Relaxed surfaces of Cu2HgSnSeS3 (Cm)

Miller indices refer to the conventional cell with roughly a = 8.1 Å, b = 8.1 Å, c = 6.9 Å, beta = 125.5°. A slab's termination, or an adsorbate's site, needn't be the most stable one. Unless it was free, the lattice is the bulk crystal's, which may come from another functional.

A (001) slab (6 Cu, 3 Hg, 9 S, 3 Se and 3 Sn atoms), relaxed in r2SCAN+rVV10 with the first 14 atoms held:
24
Lattice="5.6256 0 0 -0.0007 5.6256 0 0 0 30.8149" pbc="T T F"
S 2.76 2.866 11.363
Se 0.032 5.593 11.422
Cu 1.462 1.513 12.652
Cu 4.112 4.164 12.652
S 2.85 0.079 13.777
S 5.547 2.776 13.777
Sn 4.217 1.408 15.317
Hg 1.356 4.269 15.301
S 5.55 0.076 16.874
Se 2.822 2.803 16.934
Cu 1.277 1.374 18.163
Cu 4.251 4.349 18.163
S 0.013 2.914 19.289
S 2.71 5.612 19.289
Cu 1.45 1.376 8.178
S 0.023 2.948 8.239
S 2.854 5.411 8.237
Hg 4.183 1.427 9.75
Sn 1.422 4.197 9.802
Hg 4.21 1.429 20.836
Sn 1.395 4.233 20.826
S 2.839 3.025 22.366
Cu 1.406 1.471 22.5
Se 5.519 5.444 22.523

A (110) slab (12 Cu, 6 Hg, 18 S, 6 Se and 6 Sn atoms), relaxed in r2SCAN+rVV10 with the first 22 atoms held:
48
Lattice="6.7783 0 0 -2.1471 10.2538 0 0 0 29.3377" pbc="T T F"
S 4.392 4.255 11.567
S -0.071 9.382 11.567
Hg 5.607 2.068 12.159
Hg 1.145 7.195 12.159
Se 1.364 2.532 12.73
Se 3.679 7.659 12.73
Cu 2.315 0.407 13.45
Cu 4.631 5.534 13.45
S 4.392 1.043 14.18
S -0.071 6.17 14.18
Sn 1.197 4.138 14.704
Sn 3.513 9.265 14.704
S 3.56 4.533 15.19
S -0.903 9.66 15.19
Cu 4.631 2.625 15.815
Cu 0.168 7.752 15.815
S -0.071 3.21 16.586
S 2.245 8.337 16.586
Hg 1.145 1.023 17.178
Hg 3.46 6.15 17.178
Se 3.679 1.487 17.749
Se -0.783 6.614 17.749
Se 5.626 3.467 7.595
Se 1.454 8.99 7.569
Hg -0.761 8.116 8.104
Cu 2.012 7.109 8.877
Cu 0.053 1.967 8.96
S 2.226 2.225 8.984
S 4.25 7.053 9.223
Sn 5.601 4.905 9.559
Sn 3.363 0.271 9.749
S 5.778 0.421 10.169
S 1.147 5.555 10.172
Cu 2.326 3.644 10.739
Cu 4.661 8.741 10.794
Cu 0.024 4.434 18.529
Cu 2.423 9.584 18.521
S 2.17 5.103 19.123
S 4.542 10.226 19.201
Sn 3.639 3.221 19.659
Sn -1.111 8.075 19.811
S 1.385 8.377 20.217
Cu 0.352 1.85 20.322
S 5.855 3.656 20.422
Cu 2.912 6.686 20.46
Hg 3.111 0.217 21.186
S 2.225 2.354 21.534
S 4.609 7.233 21.711

A (021) slab (8 Cu, 4 Hg, 12 S, 4 Se and 4 Sn atoms), relaxed in r2SCAN+rVV10 with the first 16 atoms held:
32
Lattice="6.7971 0 0 -0.0381 7.9562 0 0 0 24.9424" pbc="T T F"
Hg 4.468 1.973 10.396
Cu 1.213 3.981 10.365
Sn 4.462 6.018 10.405
Cu 1.098 0.002 10.551
S 2.097 5.98 11.051
S 2.021 2.002 11.183
S 5.715 7.909 11.317
Se 5.782 4.052 11.352
Sn 2.153 2.029 13.631
Hg 2.121 5.94 13.621
Cu 5.664 7.948 13.591
Cu 5.549 3.969 13.777
S 6.586 1.991 14.276
S 6.471 5.969 14.408
S 3.407 3.92 14.542
Se 3.474 0.063 14.577
Sn 0.049 2.108 6.56
Cu 3.624 0.089 7.799
S 4.594 2.063 7.782
Cu 3.46 3.96 7.813
Hg 0.23 5.969 7.786
S 4.405 5.989 7.92
Se 1.29 0.288 8.103
S 1.266 3.794 8.079
Cu 3.316 3.961 16.865
Sn 6.533 5.998 16.889
Cu 3.189 7.944 17.018
Hg 6.389 1.983 17.102
S 4.191 5.961 17.529
S 3.998 1.985 17.61
S 0.981 7.908 17.651
Se 1.061 4.044 17.812

A (11-1) slab (12 Cu, 6 Hg, 18 S, 6 Se and 6 Sn atoms), relaxed in r2SCAN+rVV10 with the first 22 atoms held:
48
Lattice="6.7971 0 0 -2.1799 10.2601 0 0 0 29.2869" pbc="T T F"
S 3.407 1.494 11.588
S -1.082 6.624 11.588
Hg 2.121 3.643 12.142
Hg 4.43 8.773 12.142
S -0.326 3.171 12.773
S 1.982 8.301 12.773
Cu 3.355 0.094 13.381
Cu 5.664 5.224 13.381
Se 3.436 4.66 14.193
Se -1.053 9.79 14.193
Sn -0.193 1.653 14.693
Sn 2.115 6.783 14.693
S 4.239 1.218 15.171
S -0.25 6.348 15.171
Cu 3.202 3.07 16.026
Cu -1.286 8.2 16.026
S 1.06 2.551 16.591
S 3.369 7.681 16.591
Hg -0.225 4.7 17.145
Hg 2.083 9.83 17.145
S 4.124 4.228 17.775
S -0.364 9.358 17.775
S 4.241 6.995 7.746
S 2.143 2.289 7.76
Hg -0.373 7.77 8.124
Se 5.573 3.446 8.916
Cu 3.87 8.842 8.902
Cu 1.073 3.784 9.004
Se 1.472 8.947 9.193
Sn 2.197 0.86 9.577
Sn 4.421 5.479 9.788
S 6.673 0.218 10.214
S 2.004 5.368 10.223
Cu 5.516 2.141 10.937
Cu 1.004 7.277 10.985
Cu 1.142 1.184 18.409
Cu 3.334 6.288 18.407
Se 5.635 0.612 19.138
Se 1.069 5.759 19.233
Sn 4.107 2.591 19.631
Sn -0.102 8.024 19.804
S 4.207 7.608 20.143
S 1.898 2.071 20.348
Cu 0.536 3.797 20.437
Cu 2.66 9.193 20.559
Hg 4.651 5.562 21.195
S 5.447 3.401 21.597
S 0.864 8.881 21.744

A (010) slab (6 Cu, 3 Hg, 9 S, 3 Se and 3 Sn atoms), relaxed in r2SCAN+rVV10 with the first 8 atoms held:
24
Lattice="6.7783 0 0 -2.1471 6.4695 0 0 0 24.3386" pbc="T T F"
Hg 3.292 0.043 11.118
Se 5.826 0.779 11.118
Sn 5.66 3.324 11.118
S 1.245 3.95 11.118
Cu 2.315 3.231 12.992
S 4.392 4.198 13.025
S 2.076 0.964 13.188
Cu 4.631 6.466 13.221
Sn 3.102 0.336 6.835
Se 1.56 4.214 7.109
S 5.599 0.547 7.21
Hg -0.464 2.811 7.365
Cu -2.11 6.402 9.029
S 2.084 0.973 9.103
Cu 2.354 3.264 9.2
S 4.491 4.128 9.154
S 5.657 0.848 15.026
Se 1.208 4.006 15.009
Sn 3.322 0.1 15.129
Hg 5.376 3.439 15.427
Cu -1.967 6.334 16.557
Cu 2.617 3.064 16.673
S 2.085 0.943 17.022
S 4.183 4.399 17.349

A (20-1) slab (6 Cu, 3 Hg, 9 S, 3 Se and 3 Sn atoms), relaxed in r2SCAN+rVV10 with the first 8 atoms held:
24
Lattice="6.7971 0 0 -2.1417 6.4509 0 0 0 24.319" pbc="T T F"
S 2.021 0.894 11.15
Hg 4.468 1.681 11.118
S 4.444 4.252 11.15
Sn 0.012 4.897 11.186
Cu 1.213 1.718 13.126
S 1.265 3.992 13.079
Cu 3.407 4.758 13.126
Se 5.782 0.732 13.201
Sn 4.734 1.489 6.865
S 2.222 1.195 7.244
S 4.222 3.966 7.244
Hg -0.681 5.397 7.346
S 5.738 0.764 9.124
Se 1.212 4.031 9.13
Cu 1.063 1.607 9.172
Cu 3.465 4.935 9.172
S 2.154 0.911 15.04
S 4.47 4.119 15.04
Sn 4.487 1.667 15.21
Hg 0.227 4.741 15.43
Cu 0.819 1.821 16.576
Cu 3.185 5.1 16.576
S 5.711 0.784 17.087
Se 1.46 3.852 17.482

A (22-3) slab (12 Cu, 6 Hg, 18 S, 6 Se and 6 Sn atoms), relaxed in r2SCAN+rVV10 with the first 16 atoms held:
48
Lattice="5.6256 0 0 0.0475 15.7842 0 0 0 24.4588" pbc="T T F"
S 0.079 6.623 11.149
S 5.613 14.598 11.069
Sn 4.198 0.841 11.243
Cu 4.164 4.933 11.226
Hg 4.269 8.756 11.198
S 0.077 10.88 11.323
Cu 4.349 12.709 11.339
Se 5.593 2.969 11.426
S 2.776 4.693 13.033
S 2.915 12.502 13.114
Sn 1.409 6.72 13.207
Cu 1.374 10.812 13.191
Hg 1.48 14.635 13.162
S 2.865 0.975 13.287
Cu 1.513 2.804 13.304
Se 2.803 8.847 13.39
S 5.434 2.887 7.098
Sn 4.085 5.008 7.13
S 0.199 15.185 7.225
Se 0.191 6.918 7.306
S 5.634 10.635 7.349
Hg 4.966 13.008 7.604
Cu 4.498 1.06 7.915
Cu 4.564 8.773 7.972
Hg 1.317 3.055 9.064
S 2.711 8.638 9.143
Cu 1.305 14.816 9.146
S 2.763 0.789 9.27
Cu 1.46 6.718 9.322
Sn 1.463 10.755 9.286
S 2.914 4.997 9.368
Se 2.816 12.911 9.399
S 5.58 10.542 15.018
S 0.113 2.652 15.056
Cu 4.177 1.03 15.154
S 5.61 6.801 15.177
Sn 4.267 12.609 15.179
Hg 4.093 4.547 15.366
Cu 4.289 8.678 15.407
Se 5.616 14.788 15.36
Cu 1.725 6.666 16.536
Cu 1.997 14.677 16.607
Hg 1.949 10.367 16.706
S 2.93 0.804 17.004
S 2.841 12.691 17.129
S 3.027 8.306 17.228
Sn 1.182 2.535 17.376
Se 2.679 4.757 17.493

A (31-3) slab (10 Cu, 5 Hg, 15 S, 5 Se and 5 Sn atoms), relaxed in r2SCAN+rVV10 with the first 14 atoms held:
40
Lattice="6.8164 0 0 -2.3407 12.3588 0 0 0 24.5146" pbc="T T F"
Sn 0.969 8.514 10.603
S 3.46 4.472 10.888
Cu 4.479 6.487 11.163
S -0.261 2.433 11.281
Hg 0.996 4.657 11.576
Se 3.437 0.666 12.052
Cu 4.479 2.868 12.139
S 4.215 11.109 12.274
Sn 0.969 0.833 12.673
S 1.119 9.15 12.959
Cu 2.139 11.165 13.234
S 4.215 7.111 13.352
Hg -1.345 9.335 13.647
Se 1.096 5.344 14.122
S 2.135 5.056 7.149
Se 5.775 3.389 7.669
S 2.107 1.542 8.316
Hg 3.034 6.902 8.262
Cu 0.295 5.14 8.456
Sn 3.445 3.477 8.608
S 3.658 12.063 8.554
Cu -0.03 1.713 9.092
S -0.187 10.105 9.235
Hg 1.37 12.161 9.306
Se 3.523 8.527 10.026
Cu 4.659 10.816 10.063
S -0.275 6.4 10.172
Cu 2.206 7.649 14.284
S 4.292 3.468 14.361
Cu 2.104 3.321 14.679
Sn 5.444 5.616 14.89
S 1.11 1.391 15.103
Hg 5.329 1.427 15.274
S 1.985 11.591 15.475
Cu -0.201 11.85 15.671
Se -1.322 9.918 16.268
S 2.001 8.029 16.456
Cu -0.156 7.884 16.731
S 5.267 6.251 17.135
Sn 2.979 10.106 17.4

A (100) slab (8 Cu, 4 Hg, 12 S, 4 Se and 4 Sn atoms), relaxed in r2SCAN+rVV10 with the first 16 atoms held:
32
Lattice="6.7783 0 0 0 7.9553 0 0 0 24.9517" pbc="T T F"
Hg 5.607 0 10.422
Cu 2.315 2.103 10.375
Cu 2.315 5.852 10.375
Sn 5.66 3.978 10.467
S 1.245 3.978 11.094
Se 1.364 0 11.157
S 4.392 2.07 11.342
S 4.392 5.885 11.342
Cu 4.631 1.874 13.609
Cu 4.631 6.081 13.609
Sn 1.197 0 13.702
Hg 1.145 3.978 13.657
S 3.56 0 14.328
Se 3.679 3.978 14.392
S 6.707 1.907 14.577
S 6.707 6.048 14.577
Sn 3.244 0 6.607
S 5.494 0 7.812
Cu 6.708 1.822 7.829
Hg 3.042 3.978 7.773
Cu 6.708 6.134 7.829
Se 5.73 3.978 7.861
S 2.107 1.762 8.112
S 2.107 6.193 8.112
Cu 0.144 2.072 16.89
Cu 0.144 5.883 16.89
Sn 3.576 3.978 16.973
Hg 3.694 0 17.132
S 5.92 3.978 17.615
S 2.298 2.062 17.692
S 2.298 5.894 17.692
Se 6.16 0 17.762

A (10-1) slab (8 Cu, 4 Hg, 12 S, 4 Se and 4 Sn atoms), relaxed in r2SCAN+rVV10 with the first 16 atoms held:
32
Lattice="6.8164 0 0 0 7.9553 0 0 0 24.871" pbc="T T F"
S 6.556 1.907 10.357
S 6.556 6.048 10.357
S 3.46 3.978 10.508
Se 3.437 0 10.641
Hg 0.996 3.978 11.22
Sn 0.969 0 11.285
Cu 4.479 2.103 11.298
Cu 4.479 5.852 11.298
S 4.215 2.07 13.573
S 4.215 5.885 13.573
S 1.119 0 13.725
Se 1.096 3.978 13.858
Hg 5.471 0 14.437
Cu 2.139 1.874 14.514
Sn 5.445 3.978 14.501
Cu 2.139 6.081 14.514
S 5.967 0 7.262
S 2.129 2.047 7.284
Se 5.804 3.978 7.259
S 2.129 5.908 7.284
Hg 3.577 0 7.775
Cu 6.784 1.909 8.044
Sn 3.376 3.978 8.026
Cu 6.784 6.046 8.044
S 1.899 1.777 16.792
S 1.899 6.179 16.792
S 5.51 3.978 16.983
Cu 6.54 2.013 17.068
Hg 2.893 3.978 17.118
Cu 6.54 5.942 17.068
Se 5.354 0 17.153
Sn 2.947 0 18.338

A (31-4) slab (14 Cu, 7 Hg, 21 S, 7 Se and 7 Sn atoms), relaxed in r2SCAN+rVV10 with the first 21 atoms held:
56
Lattice="10.4762 0 0 -2.9377 10.0693 0 0 0 25.7752" pbc="T T F"
Cu 0.077 4.006 10.794
S 5.272 0.738 11.063
Hg 3.668 2.738 11.14
S 5.921 9.807 11.24
Cu 7.358 1.412 11.669
Sn 0.631 0.326 12.021
Se -0.701 8.414 12.01
S 2.776 7.254 12.101
Cu 1.574 9.17 12.448
S 6.769 5.902 12.716
Hg 5.166 7.903 12.794
S -0.12 4.902 12.893
Cu -1.62 6.576 13.322
Se 3.734 3.509 13.663
Sn 2.128 5.49 13.675
S 7.211 2.349 13.754
Cu 6.009 4.265 14.101
S 0.728 0.997 14.37
Hg -0.875 2.998 14.447
S 1.377 10.067 14.547
Cu 2.815 1.671 14.976
S 5.7 1.771 7.221
S 9.977 0.278 7.57
Hg 8.072 1.634 7.9
S -0.071 9.464 8.004
Cu 4.965 3.319 8.468
Se 3.854 8.128 8.512
Sn 2.154 9.977 8.738
Cu 1.279 0.731 8.757
S 7.343 7.043 8.868
Cu 6.08 8.963 9.076
S 0.926 5.472 9.339
Hg -0.64 7.332 9.368
S 4.407 4.843 9.824
Cu 2.747 6.558 9.915
Se 8.305 3.21 10.264
Sn 6.788 5.261 10.347
S 1.286 2.111 10.483
Sn 6.548 0.569 15.329
Se 5.272 8.688 15.331
S -1.75 7.425 15.409
Cu 7.627 9.368 15.76
S 2.095 6.324 15.965
Cu 4.278 6.651 15.968
S 5.895 5.177 16.197
Hg 0.252 8.453 16.475
Cu 1.353 4.377 16.735
S 2.611 2.602 17.041
Se -0.925 3.915 16.971
Hg 5.018 3.071 17.216
Sn 7.968 6.085 17.467
S 6.726 1.306 17.635
Cu 8.909 1.71 17.552
S 10.351 0.099 17.835
Se 0.838 9.315 18.746
Sn 1.895 1.001 18.966

A (221) slab (12 Cu, 6 Hg, 18 S, 6 Se and 6 Sn atoms), relaxed in r2SCAN+rVV10 with the first 16 atoms held:
48
Lattice="5.6256 0 0 0.0447 15.7183 0 0 0 24.4574" pbc="T T F"
S 2.865 4.93 11.085
Cu 4.163 6.799 11.115
Se 2.802 12.892 11.103
Hg 4.268 10.702 11.239
Cu 4.347 14.773 11.229
Sn 4.198 2.888 11.261
S 2.775 8.61 11.319
S 2.868 0.833 11.4
Cu 1.328 0.945 13.088
Se 5.592 7.038 13.075
S 0.074 14.794 13.058
Hg 1.433 4.848 13.211
Cu 1.512 8.919 13.201
Sn 1.407 12.753 13.233
S 5.565 2.756 13.291
S 0.078 10.698 13.372
S 2.944 0.787 7.037
Sn 4.447 14.428 7.052
S 2.661 4.449 7.247
Se 2.879 8.866 7.168
S 2.765 12.633 7.383
Hg 3.82 6.477 7.733
Cu 3.799 2.65 7.789
Cu 3.923 10.857 7.926
Hg 1.562 0.63 9.078
S 0.133 10.843 9.144
Cu 1.369 12.774 9.131
Se 0.045 2.956 9.188
Cu 1.559 4.891 9.151
Sn 1.43 8.76 9.249
S 0.135 6.677 9.432
S 5.558 14.495 9.361
Se 2.694 1.178 15.044
S 2.912 8.989 15.036
Cu 4.287 2.965 15.183
Sn 4.173 6.892 15.214
S 2.877 12.652 15.177
S 2.895 4.796 15.337
Cu 4.301 10.808 15.262
Hg 4.371 14.896 15.376
Cu 1.009 4.837 16.51
Cu 1.181 13.035 16.534
Hg 0.903 9.109 16.711
S 5.469 3.059 17.083
S 0.031 6.771 17.113
Se 5.453 11.273 17.301
Sn 1.469 1.234 17.39
S 0.189 14.791 17.394
